Relaxed structures from a DFT study of interstitial H in amorphous In-Zn oxide (In:Zn = 2:1)

They can include metastable forms and reference structures, such as a clean host or a free molecule. Learned potentials proposed many of the starting structures, and made any amorphous part.

A periodic cell (HIn48O96Zn24, charge -1), relaxed in HSE06:
169
Lattice="13.0111 0 0 0 13.0111 0 0 0 13.0111" pbc="T T T"
In 1.716 9.689 0.124
O 4.865 6.243 0.16
O 8.238 6.577 0.248
O 7.911 2.8 0.338
Zn 1.731 6.192 0.394
In 12.163 7.826 0.439
O 5.617 8.936 0.438
Zn 11.37 12.786 0.366
O 4.188 3.583 0.49
O 10.983 1.802 0.632
In 11.963 3.982 0.562
In 2.041 12.741 0.684
In 2.139 3 0.816
O 12.811 5.926 1.007
O 2.51 7.943 0.994
O 6.641 11.381 0.981
Zn 6.013 2.982 1.09
Zn 6.682 0.228 1.273
O 10.005 4.494 1.382
In 6.439 7.153 1.367
Zn 4.978 10.478 1.437
O 3.087 11.074 1.391
O 0.068 12.715 1.4
O 0.246 9.407 1.6
O 10.665 11.149 1.556
In 9.309 9.518 1.684
O 6.433 4.884 1.835
In 9.308 2.447 1.876
O 2.256 4.962 1.883
O 10.722 7.985 1.854
O 2.449 1.333 2.041
In 9.446 6.378 2.023
O 0.232 3.205 2.065
In 4.29 5.24 2.111
O 8.349 0.601 2.318
In 12.537 1.354 2.633
O 5.876 1.562 2.626
O 8.029 7.885 2.656
Zn 1.574 8.28 2.699
Zn 0.482 5.176 2.833
In 12.397 10.975 2.758
O 4.941 7.086 2.884
Zn 9.572 12.278 2.916
O 5.109 10.241 3.348
Zn 3.003 11.183 3.343
In 3.963 1.781 3.379
O 10.763 2.323 3.491
O 8.284 3.358 3.622
O 8.982 10.46 3.583
O 11.354 12.656 3.612
Zn 6.651 4.524 3.697
O 4.652 3.869 3.839
O 0.768 6.932 3.843
O 1.046 11.691 3.914
O 9.987 6.102 4.029
O 2.552 9.341 3.963
In 7.003 10.387 4.036
In 7.352 1.493 4.207
O 3.701 12.838 4.254
O 12.319 4.716 4.421
In 4.526 8.492 4.37
O 12.065 9.381 4.396
In 10.238 4.078 4.514
O 0.021 1.47 4.711
In 11.747 7.175 4.681
Zn 8.225 7.316 4.694
O 2.611 2.302 4.909
O 8.909 0.516 5.102
In 10.911 0.963 5.136
O 7.068 5.752 5.133
Zn 10.279 9.808 5.14
O 6.606 12.109 5.132
O 6.873 8.676 5.242
In 1.764 0.35 5.251
In 0.743 3.386 5.269
In 1.052 10.161 5.353
In 1.872 6.712 5.696
O 6.421 2.509 5.839
O 3.958 7.148 5.821
In 4.038 3.715 5.903
O 9.861 7.975 5.867
In 4.582 11.89 5.917
O 2.163 4.741 5.978
O 4.621 9.862 6.188
O 2.429 11.609 6.292
O 9.471 3.494 6.377
O 9.879 11.131 6.402
O 12.743 6.849 6.519
O 1.694 8.591 6.534
In 7.49 4.279 6.559
In 8.149 12.25 6.589
Zn 5.754 6.634 6.666
O 12.72 3.428 7.049
Zn 6.377 9.389 7.006
O 12.867 10.482 7.095
O 11.041 0.799 7.165
O 5.227 4.856 7.23
O 1.368 0.849 7.268
O 4.095 2.41 7.52
In 3.484 8.652 7.614
O 5.226 12.767 7.64
Zn 0.09 8.611 7.658
In 11.36 11.753 7.681
In 12.519 5.274 7.827
O 7.685 6.153 7.76
In 9.426 7.277 7.791
In 6.019 1.758 7.872
O 7.328 10.753 7.932
O 7.973 0.685 8.049
In 9.408 2.217 8.141
O 5.456 8.097 8.113
In 12.693 1.695 8.243
In 1.707 11.883 8.251
O 7.53 3.337 8.504
O 10.634 5.77 8.458
Zn 2.732 1.734 8.575
O 2.748 6.793 8.555
Zn 3.994 5.274 8.743
O 2.647 10.141 8.881
O 12.859 12.496 9.066
O 11.069 2.511 9.329
Zn 8.676 10.211 9.282
O 10.176 11.569 9.35
In 6.12 11.982 9.301
O 0.004 7.95 9.37
O 9.482 8.506 9.425
O 1.12 2.295 9.645
In 7.169 5.149 9.559
O 2.775 0.088 9.752
O 13.009 5.236 9.842
O 5.825 1.082 9.976
O 3.52 3.866 10.114
O 5.35 5.991 10.083
Zn 5.358 7.935 10.074
In 1.796 7.393 10.32
In 11.022 5.67 10.488
Zn 9.077 12.699 10.489
O 7.65 11.434 10.587
In 1.506 4.071 10.653
O 8.814 5.789 10.72
Zn 12.065 8.888 10.712
Zn 3.242 10.534 10.661
O 8.98 1.545 10.786
In 11.914 11.441 10.753
Zn 1.165 0.742 10.888
O 6.928 8.658 10.862
O 3.553 8.546 11.012
O 4.945 11.443 11.02
In 4.262 0.467 11.31
In 7.085 1.986 11.421
In 10.951 2.021 11.357
O 6.687 4.034 11.367
In 8.786 7.856 11.437
O 12.325 0.418 11.559
O 2.355 5.815 11.64
In 4.571 4.797 11.701
O 10.948 7.428 11.699
O 10.692 4.08 11.836
O 0.601 8.297 11.995
O 1.881 11.339 11.964
O 10.1 12.036 12.091
In 6.793 10.297 12.178
O 2.551 1.184 12.302
O 0.657 3.415 12.42
H 9.693 11.209 12.411
In 8.531 4.631 12.534
O 8.771 9.561 12.731
O 5.752 1.104 12.757
Zn 4.084 7.93 12.765

A periodic cell (In48O96Zn24), relaxed in r2SCAN:
168
Lattice="13.0111 0 0 0 13.0111 0 0 0 13.0111" pbc="T T T"
In 1.781 9.786 0.045
O 4.892 6.217 0.183
O 8.245 6.427 0.211
In 12.191 7.903 0.208
In 12.032 4.036 0.407
Zn 1.76 6.246 0.391
O 5.663 8.933 0.385
O 7.905 2.668 0.478
Zn 11.133 12.626 0.529
O 4.283 3.55 0.603
O 10.916 1.565 0.679
In 2.013 12.837 0.815
In 2.198 3.025 0.852
O 12.844 5.964 0.871
O 2.547 8.015 0.886
Zn 6.06 2.929 1.254
O 3.127 11.114 1.293
O 6.8 11.277 1.256
O 10.07 4.387 1.378
In 6.494 7.113 1.357
Zn 4.998 10.45 1.405
O 0.005 12.753 1.356
Zn 6.652 0.158 1.484
O 0.27 9.433 1.466
O 10.645 11.061 1.521
In 9.361 9.39 1.739
O 2.271 4.987 1.835
O 10.848 7.877 1.832
O 0.195 3.191 1.945
O 6.468 4.878 1.894
In 9.328 2.378 2.007
In 9.521 6.286 1.991
O 2.414 1.391 2.179
In 4.313 5.256 2.161
O 8.346 0.528 2.625
O 8.088 7.78 2.619
Zn 1.583 8.339 2.582
In 12.484 1.373 2.671
Zn 0.471 5.131 2.738
In 12.458 10.967 2.686
O 5.884 1.544 2.757
O 4.939 7.161 2.824
Zn 9.604 12.147 2.89
O 5.021 10.42 3.345
Zn 3.063 11.23 3.333
In 3.961 1.831 3.51
O 11.366 12.627 3.549
O 10.73 2.234 3.621
O 0.809 6.922 3.641
O 9.002 10.409 3.579
O 8.272 3.344 3.725
Zn 6.683 4.535 3.753
O 4.619 3.932 3.898
O 2.555 9.345 3.896
In 6.999 10.613 3.866
O 1.111 11.744 3.855
O 9.978 6.095 4.041
O 12.117 9.35 4.149
O 12.343 4.691 4.303
In 4.586 8.564 4.328
In 7.378 1.442 4.419
In 11.763 7.203 4.388
O 3.695 12.885 4.364
In 10.275 4.057 4.592
Zn 8.191 7.445 4.625
O 12.983 1.453 4.801
O 2.548 2.349 5.029
O 6.782 8.818 5.045
O 7.013 5.867 5.142
O 6.762 12.25 5.207
In 10.928 0.69 5.267
Zn 10.581 9.899 5.285
In 1.07 10.185 5.28
In 1.716 0.382 5.372
In 0.672 3.431 5.351
In 1.858 6.803 5.496
O 8.934 1.063 5.825
O 3.953 7.17 5.753
O 9.736 8.171 5.803
O 6.323 2.567 5.881
In 3.971 3.83 5.964
O 2.085 4.851 6.038
O 10.144 11.626 5.981
In 4.633 11.946 5.979
O 4.574 9.909 6.168
O 12.723 6.939 6.262
O 2.353 11.613 6.363
O 9.496 3.796 6.494
In 7.454 4.326 6.539
O 1.693 8.64 6.511
Zn 5.741 6.635 6.617
O 12.377 10.238 6.619
In 8.312 12.158 6.797
Zn 6.361 9.396 6.867
O 12.634 3.655 7.121
O 5.205 4.908 7.308
O 11.203 0.794 7.396
Zn 12.963 8.649 7.443
O 1.195 0.785 7.472
O 4.047 2.458 7.522
In 3.501 8.583 7.538
In 9.362 7.282 7.633
In 9.298 2.077 7.829
O 7.675 6.132 7.801
In 11.437 11.682 7.776
O 5.029 12.746 7.814
In 5.932 1.78 7.921
In 12.792 5.607 7.854
O 7.258 10.666 7.94
O 5.501 8.079 8.032
O 7.747 0.559 8.229
In 12.622 2.004 8.429
O 7.499 3.26 8.443
O 10.817 6.099 8.434
In 1.941 11.931 8.39
Zn 2.696 1.764 8.524
O 2.766 6.806 8.606
O 9.732 11.456 8.835
Zn 4.047 5.352 8.864
O 2.697 10.021 8.941
O 0.081 7.715 9.036
O 0.034 11.364 9.075
O 10.7 2.72 9.312
In 6.351 12.15 9.343
O 9.634 8.417 9.396
Zn 8.448 9.947 9.392
O 1.297 2.711 9.456
In 7.172 5.008 9.553
O 2.731 0.244 9.871
O 12.792 5.098 9.882
Zn 11.451 7.731 9.93
In 10.724 4.729 9.995
Zn 5.554 7.906 9.985
O 5.78 1.149 10.077
O 5.478 5.995 10.18
O 3.606 3.973 10.266
In 1.827 7.749 10.261
Zn 3.777 10.376 10.409
Zn 9.425 12.297 10.529
O 12.59 0.935 10.583
In 1.571 4.414 10.632
O 8.865 5.558 10.668
O 7.142 8.703 10.687
O 7.736 11.401 10.729
O 8.969 1.107 11
Zn 1.373 1.519 11.023
O 3.778 8.535 10.96
In 12.807 11.841 11.012
O 5.066 11.481 11.103
In 4.273 0.45 11.388
In 10.856 1.727 11.426
O 6.771 3.866 11.408
In 8.843 7.66 11.476
In 7.146 1.776 11.575
O 2.241 6.134 11.583
O 10.914 7.29 11.7
O 0.553 8.708 11.733
O 10.932 12.089 11.729
In 4.783 4.697 11.801
O 10.623 3.786 11.877
O 1.538 11.59 12.073
O 0.791 3.368 12.307
In 6.946 10.25 12.276
O 2.65 1.28 12.448
In 8.577 4.465 12.576
Zn 4.131 7.882 12.719
O 8.746 9.309 12.819
O 5.767 0.924 12.899
